Relaxed structures from a DFT study of these cases:
- an In vacancy near the interface of amorphous HfO2 on amorphous In3GaZn2O8
- an In vacancy with added H near the interface of amorphous HfO2 on amorphous In3GaZn2O8

They can include metastable forms and reference structures, such as a clean host or a free molecule. Learned potentials proposed many of the starting structures, and made any amorphous part.

A periodic cell (Ga10HHf40In29O160Zn20, charge +2, net moment 2 μB), relaxed in r2SCAN:
260
Lattice="11 0 0 0 11 0 0 0 26.6804" pbc="T T T"
In 1.717 9.231 0.244
O 4.35 5.732 0.337
O 5.059 0.014 0.508
Ga 0.827 4.074 0.742
O 3.467 8.253 0.735
O 10.506 5.391 0.935
In 9.627 1.817 0.957
Zn 5.065 1.883 1.06
O 0.403 7.782 1.141
O 6.987 5.288 1.437
Zn 6.89 7.367 1.408
O 7.394 9.645 1.478
O 8.838 7.335 1.576
In 9.578 9.395 1.791
In 1.9 0.946 1.889
O 0.58 2.593 1.919
In 4.867 9.501 1.942
O 0.666 10.23 1.87
O 1.938 5.058 1.967
In 3.647 6.511 2.113
Zn 7.186 0.425 2.211
In 8.87 5.262 2.339
O 3.565 2.152 2.39
Ga 0.713 6.439 2.414
O 9.193 0.412 2.516
O 6.401 2.271 2.511
Zn 5.904 4.118 2.475
O 9.12 3.193 2.776
O 5.388 7.608 2.781
O 3.115 10.415 2.892
Zn 2.995 3.788 3.227
O 2.093 7.324 3.331
O 4.574 5.015 3.499
O 5.774 10.706 3.545
In 1.496 9.257 3.621
O 10.487 5.916 3.686
Zn 4.217 0.853 3.809
Zn 7.737 2.352 3.948
O 10.225 9.073 3.883
In 10.95 3.347 3.976
O 7.867 5.643 4.232
O 0.608 1.272 4.316
In 9.912 0.078 4.562
O 1.818 3.924 4.723
In 5.762 6.581 4.665
In 9.248 7.37 4.712
O 7.987 0.659 5.024
O 7.283 8.065 5.042
In 6.608 9.94 5.323
O 3.493 1.401 5.473
O 6.992 3.057 5.641
O 9.732 3.639 5.647
O 3.806 6.947 5.672
O 1.828 9.479 5.662
Ga 8.061 4.606 5.785
In 2.533 5.295 6.075
In 1.516 1.104 6.209
O 6.267 5.412 6.338
O 4.702 9.746 6.343
Ga 3.28 8.546 6.391
Zn 5.331 3.581 6.632
O 10.031 7.929 6.581
O 10.624 10.989 6.599
Ga 4.245 0.471 6.882
In 7.557 1.442 7
Zn 0.446 9.177 7.068
O 0.899 5.484 7.329
O 7.296 10.382 7.282
O 3.737 4.251 7.397
O 8.755 5.359 7.436
O 5.502 1.671 7.465
In 10.499 3.928 7.661
O 2.712 0.315 7.883
O 0.791 2.229 7.918
Ga 9.312 7.052 7.969
O 8.981 2.377 8.134
Zn 6.776 5.952 8.081
O 2.482 8.214 8.06
In 10.277 0.642 8.574
O 4.954 7.392 8.575
Zn 1.535 6.6 8.758
O 7.686 7.506 8.807
O 0.47 9.768 9.016
In 6.922 9.512 9.091
O 6.199 4.468 9.173
Zn 2.073 1.928 9.348
O 10.588 7.104 9.392
Zn 5.341 1.247 9.461
In 4.116 4.431 9.46
In 2.689 9.821 9.481
O 4.873 10.329 9.625
O 8.891 10.112 9.733
O 7.178 1.426 9.802
O 9.949 4.3 9.806
O 4.78 7.17 9.767
O 3.929 2.43 9.858
In 7.912 3.457 9.857
O 2.624 5.74 10.094
Ga 10.275 8.924 10.213
O 10.36 1.194 10.555
O 2.316 0.464 10.733
Ga 9.813 5.946 10.799
O 1.612 3.017 11.121
O 6.459 9.008 11.127
In 8.408 0.651 11.268
O 8.02 5.373 11.297
O 9.234 7.765 11.386
O 3.289 8.941 11.52
In 7.19 7.197 11.6
Ga 4.923 9.99 11.609
In 10.607 3.042 11.651
Zn 0.748 0.362 11.812
O 8.503 2.753 11.848
In 3.528 1.927 11.919
In 2.034 4.908 11.949
O 0.123 9.485 11.881
O 4.001 4.088 12.033
H 4.467 7.268 12.149
O 5.362 0.791 12.207
O 10.917 5.34 12.153
O 5.211 6.817 12.606
In 1.657 8.374 12.831
Zn 8.087 4.25 13.001
O 8.122 10.584 13.003
O 10.824 1.436 13.15
In 9.369 8.878 13.212
Ga 4.831 5.062 13.29
O 2.305 6.461 13.426
O 2.626 1.002 13.576
O 5.135 9.778 13.627
O 6.369 4.236 13.758
O 7.727 7.596 13.809
O 1.205 3.899 13.872
O 10.84 7.635 13.943
Hf 6.323 0.392 14.206
Zn 5.924 8.097 14.176
O 9.308 4.683 14.396
Hf 0.146 5.666 14.379
Zn 3.39 10.424 14.434
Hf 1.197 2.061 14.671
Zn 9.793 0.727 14.752
O 2.353 8.768 14.772
O 5.26 1.948 15.044
O 4.297 5.285 15.035
O 0.468 10.88 15.349
O 8.039 0.47 15.358
Zn 8.326 6.718 15.497
Hf 3.142 6.965 15.477
O 10.449 2.422 15.664
Hf 5.876 3.921 15.761
O 4.93 7.929 15.755
O 1.542 5.818 15.956
O 5.774 10.716 16.087
O 2.477 2.434 16.199
O 10.064 6.021 16.233
O 7.548 2.853 16.329
O 6.978 5.505 16.337
O 3.078 10.793 16.34
Hf 9.321 3.931 16.409
Hf 1.355 9.744 16.698
Hf 4.345 1.262 16.829
O 7.688 8.01 16.937
Hf 7.821 0.98 17.314
O 4.709 3.42 17.308
O 2.521 7.827 17.338
Hf 5.836 8.972 17.253
O 10.826 8.318 17.387
O 0.124 4.125 17.602
O 9.494 10.72 17.63
Hf 0.649 6.441 17.72
Hf 2.003 3.34 17.908
O 8.643 4.681 18.18
O 5.962 1.294 18.259
O 9.232 2.099 18.266
Hf 7.092 6.04 18.331
Hf 9.053 8.838 18.31
O 5.349 7.412 18.454
O 4.504 9.922 18.539
O 7.237 10.058 18.506
O 1.286 10.69 18.48
O 3.37 1.913 18.654
O 2.189 5.174 18.754
O 0.892 2.15 19.119
Hf 10.48 0.578 19.243
O 6.006 4.82 19.315
Hf 5.246 3.014 19.433
Hf 10.041 3.696 19.446
Hf 3.614 8.163 19.398
O 10.675 5.881 19.515
O 8.353 7.221 19.453
O 1.485 7.719 19.747
O 10.017 9.511 19.977
Hf 2.505 0.687 20.076
Hf 5.915 10.729 20.053
O 6.829 2.421 20.482
O 4.518 1.055 20.709
O 9.82 1.958 20.714
O 8.686 4.527 20.711
Hf 1.527 5.783 20.669
O 3.632 6.595 20.672
O 2.72 9.715 20.73
O 5.097 9.067 20.923
O 0.642 0.196 21.004
O 0.473 4.005 21.046
O 4.306 3.705 21.131
Hf 9.285 6.366 21.143
Hf 0.702 9.086 21.196
O 7.353 10.68 21.386
O 2.3 1.942 21.699
O 0.095 6.986 21.889
Hf 7.489 3.47 21.982
Hf 0.318 2.15 22.084
O 8.013 7.624 22.08
Hf 4.407 5.499 22.228
O 6.419 5.195 22.387
Hf 4.146 2.159 22.646
O 2.263 5.639 22.551
Hf 3.905 9.137 22.598
Hf 8.202 9.533 22.671
O 1.959 8.566 22.821
O 10.215 9.409 22.791
O 4.192 0.039 23.106
O 8.871 5.382 23.074
O 6.188 2.355 23.241
O 8.887 2.62 23.278
O 4.805 7.37 23.281
O 4.033 4.055 23.625
O 0.599 0.674 23.717
O 0.43 3.257 23.816
Hf 7.263 6.584 23.802
Hf 1.345 6.869 23.837
O 7.277 8.642 24.274
O 8.61 10.923 24.263
Hf 9.715 4.215 24.547
O 3.205 1.84 24.55
Hf 7.515 1.711 24.681
Hf 10.503 10.255 24.69
O 6.132 0.185 24.917
O 10.936 5.904 24.924
O 3.742 9.198 24.859
O 5.759 5.792 24.999
O 2.799 6.302 25.065
Hf 4.125 0.123 25.248
O 0.573 8.5 25.238
Hf 1.165 1.905 25.254
O 8.045 3.506 25.501
O 8.409 6.25 25.494
Hf 3.856 4.309 25.598
Hf 4.486 7.374 25.586
Hf 7.276 9.885 26.07
O 10.836 0.579 26.196
O 10.596 3.131 26.205
O 9.285 9.152 26.227
O 5.301 3.135 26.324
O 2.176 3.489 26.301
Zn 6.755 4.68 26.308
Hf 10.025 7.112 26.364
O 2.376 0.292 26.486
O 6.029 8.29 26.566
O 7.916 0.956 26.66

A periodic cell (Ga10HHf40In29O160Zn20, charge +2, net moment 2 μB), relaxed in r2SCAN:
260
Lattice="11 0 0 0 11 0 0 0 26.6804" pbc="T T T"
In 1.724 9.213 0.241
O 4.356 5.711 0.344
O 5.061 10.997 0.514
Ga 0.827 4.06 0.735
O 3.466 8.231 0.753
O 10.506 5.377 0.943
In 9.629 1.805 0.951
Zn 5.063 1.871 1.053
O 0.418 7.763 1.15
O 6.978 5.279 1.446
Zn 6.893 7.355 1.408
O 7.399 9.624 1.48
O 8.843 7.326 1.579
In 9.578 9.391 1.796
In 1.894 0.924 1.893
O 0.581 2.577 1.911
O 1.943 5.05 1.948
In 4.873 9.484 1.946
O 0.67 10.207 1.875
In 3.647 6.493 2.117
Zn 7.183 0.418 2.177
In 8.863 5.262 2.34
O 3.563 2.126 2.38
Ga 0.708 6.415 2.413
O 9.193 0.411 2.525
O 6.392 2.264 2.502
Zn 5.898 4.113 2.491
O 9.113 3.19 2.754
O 5.389 7.589 2.787
O 3.119 10.391 2.899
Zn 2.982 3.76 3.193
O 2.086 7.27 3.381
O 4.558 4.994 3.528
O 5.788 10.696 3.54
In 1.501 9.226 3.621
O 10.479 5.913 3.692
Zn 4.224 0.83 3.803
Zn 7.755 2.311 3.914
O 10.228 9.071 3.885
In 10.92 3.33 3.957
O 7.856 5.658 4.23
O 0.62 1.277 4.311
In 9.928 0.074 4.574
O 1.778 3.926 4.665
In 5.769 6.593 4.677
In 9.247 7.374 4.717
O 8.007 0.662 5.042
O 7.285 8.075 5.067
In 6.622 9.957 5.333
O 3.538 1.442 5.462
O 6.984 3.05 5.57
O 9.715 3.653 5.639
O 3.82 6.996 5.678
O 1.828 9.491 5.654
Ga 8.043 4.611 5.778
In 2.45 5.408 5.902
In 1.538 1.179 6.205
Zn 5.257 3.522 6.342
O 6.247 5.387 6.339
O 4.707 9.785 6.348
Ga 3.286 8.591 6.402
O 10.652 0.038 6.603
O 10.037 7.963 6.573
Ga 4.261 0.506 6.895
In 7.537 1.483 7.012
O 3.654 4.174 7.084
Zn 0.449 9.217 7.069
O 0.912 5.527 7.28
O 7.269 10.431 7.295
O 8.744 5.395 7.416
O 5.483 1.744 7.483
In 10.492 3.98 7.647
O 2.715 0.381 7.872
O 0.801 2.3 7.915
Ga 9.29 7.097 7.955
O 8.973 2.42 8.124
Zn 6.756 5.973 8.077
O 2.473 8.258 8.06
In 10.279 0.69 8.571
Zn 1.52 6.644 8.725
O 4.859 7.261 8.666
O 7.658 7.554 8.749
O 0.455 9.808 9.014
In 4.069 4.449 9.055
In 6.912 9.548 9.102
O 6.152 4.57 9.261
Zn 2.054 2.035 9.367
O 10.581 7.141 9.375
Zn 5.314 1.301 9.502
In 2.666 9.882 9.471
O 4.853 10.38 9.617
O 8.887 10.169 9.723
O 7.158 1.507 9.811
O 9.963 4.343 9.786
O 3.951 2.575 9.933
In 7.915 3.52 9.862
O 4.728 7.321 9.88
O 2.661 5.67 9.979
Ga 10.251 8.955 10.205
O 10.361 1.26 10.544
O 2.241 0.553 10.677
Ga 9.807 5.984 10.796
O 6.478 9.06 11.124
O 1.652 3.068 11.178
In 8.403 0.704 11.26
O 8.037 5.388 11.295
O 9.194 7.789 11.364
H 4.681 3.961 11.492
O 3.184 9.112 11.497
In 7.139 7.201 11.646
Ga 4.909 9.962 11.616
In 10.627 3.088 11.687
Zn 0.695 0.358 11.796
O 8.523 2.793 11.843
In 3.444 1.822 11.939
In 2.083 4.977 11.889
O 0.109 9.49 11.871
O 10.955 5.37 12.117
O 5.314 0.797 12.192
O 4.087 4.053 12.255
O 5.345 6.83 12.657
In 1.678 8.375 12.824
Zn 8.092 4.277 13.006
O 8.131 10.643 12.999
O 10.812 1.443 13.148
In 9.376 8.897 13.201
Ga 4.993 5.246 13.412
O 2.311 6.439 13.41
O 2.574 0.951 13.603
O 5.127 9.791 13.63
O 6.388 4.141 13.788
O 1.204 3.89 13.857
O 10.865 7.636 13.911
O 7.775 7.683 13.877
Zn 5.879 8.063 14.122
Hf 6.324 0.377 14.217
O 9.343 4.681 14.375
Hf 0.171 5.671 14.363
Zn 3.393 10.398 14.457
Zn 9.769 0.72 14.734
Hf 1.172 2.064 14.685
O 2.344 8.75 14.784
O 5.252 1.919 15.066
O 4.319 5.281 15.11
O 8.035 0.426 15.383
O 0.442 10.871 15.362
Zn 8.345 6.748 15.501
Hf 3.153 6.971 15.503
O 10.421 2.413 15.662
Hf 5.885 3.875 15.786
O 4.939 7.935 15.758
O 1.551 5.814 15.95
O 5.769 10.698 16.101
O 2.463 2.412 16.206
O 10.074 6.02 16.227
O 7.031 5.46 16.322
O 7.557 2.822 16.352
Hf 9.313 3.944 16.397
O 3.065 10.77 16.356
Hf 1.332 9.738 16.702
Hf 4.345 1.226 16.848
O 7.686 7.969 16.984
Hf 7.831 0.955 17.333
O 4.7 3.381 17.323
Hf 5.845 8.952 17.257
O 2.527 7.808 17.354
O 10.828 8.298 17.402
O 0.126 4.108 17.593
O 9.506 10.694 17.648
Hf 0.649 6.418 17.715
Hf 2.007 3.318 17.915
O 8.658 4.666 18.187
O 5.966 1.269 18.277
O 9.232 2.069 18.297
Hf 7.107 6.025 18.319
Hf 9.057 8.818 18.333
O 5.347 7.39 18.454
O 4.51 9.905 18.547
O 7.247 10.041 18.519
O 1.283 10.673 18.494
O 3.366 1.885 18.666
O 2.189 5.156 18.756
O 0.888 2.138 19.129
Hf 10.481 0.559 19.261
O 6.014 4.795 19.291
Hf 5.25 2.995 19.437
Hf 10.05 3.674 19.447
Hf 3.618 8.143 19.396
O 10.681 5.862 19.519
O 8.356 7.194 19.47
O 1.489 7.703 19.76
O 10.015 9.488 20.002
Hf 2.508 0.663 20.087
Hf 5.92 10.712 20.06
O 6.831 2.405 20.493
O 4.522 1.035 20.721
O 9.825 1.942 20.735
O 8.695 4.503 20.718
Hf 1.532 5.766 20.67
O 3.638 6.576 20.675
O 2.727 9.694 20.74
O 5.106 9.048 20.932
O 0.648 0.177 21.018
O 4.311 3.689 21.134
O 0.48 3.989 21.052
Hf 9.291 6.343 21.147
Hf 0.708 9.065 21.207
O 7.36 10.665 21.395
O 2.308 1.926 21.706
O 0.099 6.966 21.899
Hf 7.497 3.453 21.988
Hf 0.327 2.137 22.09
O 8.023 7.605 22.091
Hf 4.411 5.481 22.228
O 6.423 5.179 22.389
Hf 4.152 2.14 22.649
O 2.269 5.622 22.555
Hf 3.91 9.118 22.6
Hf 8.208 9.515 22.676
O 1.964 8.547 22.832
O 10.22 9.391 22.804
O 4.196 0.018 23.115
O 8.872 5.36 23.081
O 6.191 2.34 23.251
O 8.886 2.602 23.295
O 4.808 7.352 23.29
O 4.037 4.037 23.626
O 0.603 0.657 23.725
O 0.434 3.242 23.822
Hf 7.268 6.565 23.805
Hf 1.348 6.848 23.838
O 7.28 8.624 24.28
O 8.61 10.905 24.275
O 3.209 1.822 24.555
Hf 9.716 4.198 24.554
Hf 7.513 1.699 24.69
Hf 10.506 10.24 24.695
O 6.134 0.167 24.923
O 10.941 5.886 24.932
O 3.74 9.178 24.873
O 5.764 5.774 25.005
O 2.802 6.282 25.072
O 0.574 8.481 25.246
Hf 4.128 0.104 25.252
Hf 1.17 1.889 25.257
O 8.052 3.488 25.521
O 8.415 6.237 25.501
Hf 3.86 4.291 25.598
Hf 4.488 7.353 25.589
Hf 7.279 9.864 26.067
O 10.838 0.566 26.204
O 10.601 3.118 26.206
O 9.291 9.138 26.235
O 5.309 3.115 26.314
O 2.182 3.471 26.302
Zn 6.754 4.662 26.317
Hf 10.032 7.099 26.369
O 2.377 0.272 26.491
O 6.026 8.276 26.572
O 7.912 0.936 26.675

A periodic cell (Ga10HHf40In29O160Zn20, charge +2, net moment 2 μB), relaxed in r2SCAN:
260
Lattice="11 0 0 0 11 0 0 0 26.6804" pbc="T T T"
In 1.72 9.239 0.234
O 4.355 5.738 0.331
O 5.062 0.018 0.496
Ga 0.834 4.083 0.736
O 3.469 8.258 0.727
O 10.513 5.402 0.929
In 9.63 1.827 0.952
Zn 5.071 1.888 1.046
O 0.402 7.796 1.136
O 6.996 5.295 1.433
Zn 6.897 7.374 1.401
O 7.395 9.65 1.471
O 8.843 7.342 1.577
In 9.582 9.402 1.783
In 1.907 0.959 1.877
O 0.586 2.604 1.916
In 4.875 9.505 1.93
O 0.67 10.244 1.86
O 1.945 5.065 1.964
In 3.656 6.517 2.108
Zn 7.192 0.433 2.197
In 8.88 5.265 2.332
O 3.572 2.166 2.378
Ga 0.721 6.45 2.405
O 9.199 0.418 2.508
O 6.403 2.271 2.508
Zn 5.91 4.118 2.456
O 9.128 3.197 2.779
O 5.396 7.615 2.776
O 3.125 10.427 2.873
Zn 3.005 3.8 3.228
O 2.101 7.339 3.317
O 4.588 5.018 3.485
O 5.779 10.711 3.538
In 1.504 9.272 3.604
O 10.501 5.915 3.68
Zn 4.227 0.865 3.787
Zn 7.74 2.354 3.944
O 10.235 9.079 3.874
In 10.968 3.358 3.974
O 7.886 5.64 4.231
O 0.619 1.282 4.311
In 9.927 0.084 4.551
O 1.838 3.928 4.734
In 5.782 6.57 4.654
In 9.265 7.373 4.702
O 7.999 0.654 5.015
O 7.298 8.063 5.028
In 6.618 9.935 5.304
O 3.496 1.395 5.457
O 3.821 6.93 5.649
O 1.851 9.503 5.642
O 7.015 3.055 5.65
O 9.76 3.637 5.655
Ga 8.088 4.602 5.783
In 2.563 5.276 6.107
In 1.526 1.101 6.204
O 6.289 5.41 6.333
O 4.719 9.733 6.346
Ga 3.29 8.533 6.353
O 10.062 7.915 6.569
O 10.644 10.982 6.59
Zn 5.37 3.599 6.69
Ga 4.26 0.466 6.848
In 7.588 1.44 6.988
Zn 0.475 9.163 7.059
O 7.298 10.383 7.268
O 8.776 5.348 7.438
O 0.933 5.47 7.365
O 5.522 1.652 7.451
O 3.76 4.249 7.451
In 10.529 3.917 7.673
O 2.754 0.325 7.894
O 0.826 2.214 7.927
Ga 9.345 7.04 7.961
O 2.476 8.207 8.008
O 9.004 2.366 8.137
Zn 6.805 5.923 8.088
O 4.854 7.08 8.482
In 10.309 0.635 8.572
Zn 1.559 6.6 8.788
O 7.702 7.504 8.757
O 0.486 9.768 9.014
O 6.22 4.408 9.138
In 7.033 9.509 9.074
Zn 5.373 1.264 9.42
Zn 2.098 1.907 9.383
O 10.607 7.109 9.395
In 2.664 9.823 9.441
In 4.142 4.427 9.527
O 4.887 7.493 9.633
O 8.963 10.141 9.71
O 7.208 1.372 9.802
O 9.986 4.299 9.796
O 4.861 10.327 9.764
O 3.956 2.408 9.879
In 7.948 3.438 9.856
O 2.705 5.818 10.152
Ga 10.295 8.916 10.229
O 10.431 1.221 10.542
O 2.382 0.399 10.809
Ga 9.812 5.941 10.8
H 2.98 7.574 10.947
O 1.661 3.026 11.116
O 6.696 9.104 11.128
O 2.652 8.468 11.176
In 8.493 0.668 11.28
O 8.034 5.341 11.273
O 9.214 7.741 11.376
In 7.148 7.154 11.637
Ga 5.313 10.224 11.604
In 10.656 3.064 11.666
Zn 0.774 0.364 11.832
O 8.552 2.752 11.824
O 10.99 9.548 11.937
In 3.564 1.954 11.952
O 4.042 4.098 12.029
In 2.078 4.912 11.989
O 10.94 5.342 12.142
O 5.519 0.976 12.269
O 5.302 6.792 12.534
In 1.41 8.304 12.901
Zn 8.087 4.223 12.99
O 8.113 10.677 13.044
O 10.806 1.429 13.147
Ga 4.965 5.129 13.214
In 9.255 8.893 13.202
O 2.177 6.428 13.495
O 5.064 9.813 13.46
O 2.637 1.019 13.582
O 6.382 4.122 13.762
O 1.167 3.853 13.859
O 7.669 7.665 13.852
O 10.697 7.602 13.98
Zn 5.743 8.03 14.015
Hf 6.315 0.434 14.254
O 9.302 4.651 14.389
Hf 0.128 5.629 14.391
Zn 3.358 10.405 14.415
Zn 9.743 0.721 14.743
Hf 1.161 2.022 14.687
O 2.313 8.764 14.721
O 4.314 5.301 14.966
O 5.236 1.959 15.085
O 0.425 10.867 15.335
O 8 0.469 15.42
Hf 3.111 6.936 15.432
Zn 8.307 6.752 15.482
O 10.41 2.409 15.673
O 4.878 7.951 15.69
Hf 5.833 3.94 15.754
O 1.532 5.775 15.975
O 5.652 10.661 16.004
O 2.446 2.43 16.202
O 10.04 6.012 16.233
O 6.979 5.5 16.322
O 3.016 10.796 16.318
O 7.514 2.864 16.361
Hf 9.288 3.935 16.413
Hf 1.317 9.738 16.703
Hf 4.291 1.257 16.823
O 7.662 7.997 16.956
Hf 5.806 8.95 17.2
O 4.654 3.439 17.307
O 2.469 7.836 17.3
Hf 7.816 1.018 17.36
O 10.783 8.318 17.388
O 0.106 4.124 17.606
Hf 0.623 6.445 17.711
O 9.484 10.736 17.654
Hf 1.993 3.356 17.905
O 5.926 1.292 18.232
O 8.631 4.693 18.191
O 9.23 2.119 18.286
Hf 7.086 6.046 18.314
Hf 9.022 8.853 18.318
O 5.306 7.402 18.404
O 4.483 9.915 18.505
O 7.205 10.073 18.465
O 1.266 10.689 18.482
O 3.348 1.914 18.651
O 2.172 5.187 18.755
O 0.885 2.159 19.126
Hf 10.473 0.587 19.254
O 5.989 4.828 19.297
Hf 5.229 3.023 19.414
Hf 3.597 8.164 19.377
Hf 10.04 3.711 19.452
O 10.664 5.891 19.517
O 8.332 7.229 19.457
O 1.474 7.729 19.738
O 9.999 9.512 19.987
Hf 5.887 10.715 20.023
Hf 2.492 0.694 20.076
O 6.824 2.429 20.45
O 4.51 1.054 20.695
O 9.811 1.97 20.725
O 8.684 4.538 20.719
Hf 1.519 5.795 20.666
O 3.623 6.602 20.663
O 2.709 9.722 20.722
O 5.077 9.054 20.893
O 0.632 0.203 21.01
O 0.471 4.015 21.049
O 4.303 3.707 21.121
Hf 9.276 6.38 21.141
Hf 0.692 9.091 21.192
O 7.332 10.668 21.354
O 2.297 1.949 21.697
O 0.09 6.998 21.887
Hf 7.478 3.468 21.961
Hf 0.314 2.162 22.084
O 8.003 7.639 22.076
Hf 4.405 5.504 22.215
O 6.418 5.199 22.378
O 2.262 5.648 22.547
Hf 4.144 2.162 22.635
Hf 3.898 9.138 22.582
Hf 8.193 9.549 22.659
O 1.955 8.573 22.816
O 10.206 9.418 22.789
O 4.192 0.038 23.093
O 8.873 5.407 23.078
O 6.185 2.357 23.228
O 8.877 2.636 23.273
O 4.805 7.376 23.268
O 4.034 4.06 23.614
O 0.596 0.683 23.715
O 0.427 3.266 23.814
Hf 7.26 6.595 23.794
Hf 1.343 6.876 23.832
O 7.272 8.656 24.266
O 8.605 10.939 24.254
O 3.206 1.843 24.539
Hf 9.712 4.225 24.54
Hf 7.51 1.726 24.678
Hf 10.497 10.265 24.684
O 3.739 9.202 24.849
O 6.13 0.196 24.908
O 10.934 5.913 24.921
O 5.756 5.798 24.989
O 2.799 6.309 25.061
Hf 4.124 0.127 25.234
Hf 1.165 1.913 25.25
O 0.57 8.509 25.233
O 8.049 3.516 25.504
O 8.401 6.266 25.496
Hf 3.863 4.316 25.588
Hf 4.485 7.381 25.579
Hf 7.272 9.895 26.061
O 10.836 0.589 26.192
O 10.6 3.141 26.203
O 9.282 9.162 26.22
O 5.31 3.141 26.311
O 2.183 3.495 26.294
Zn 6.761 4.7 26.299
Hf 10.024 7.121 26.358
O 2.377 0.301 26.476
O 6.029 8.296 26.561
O 7.915 0.964 26.657
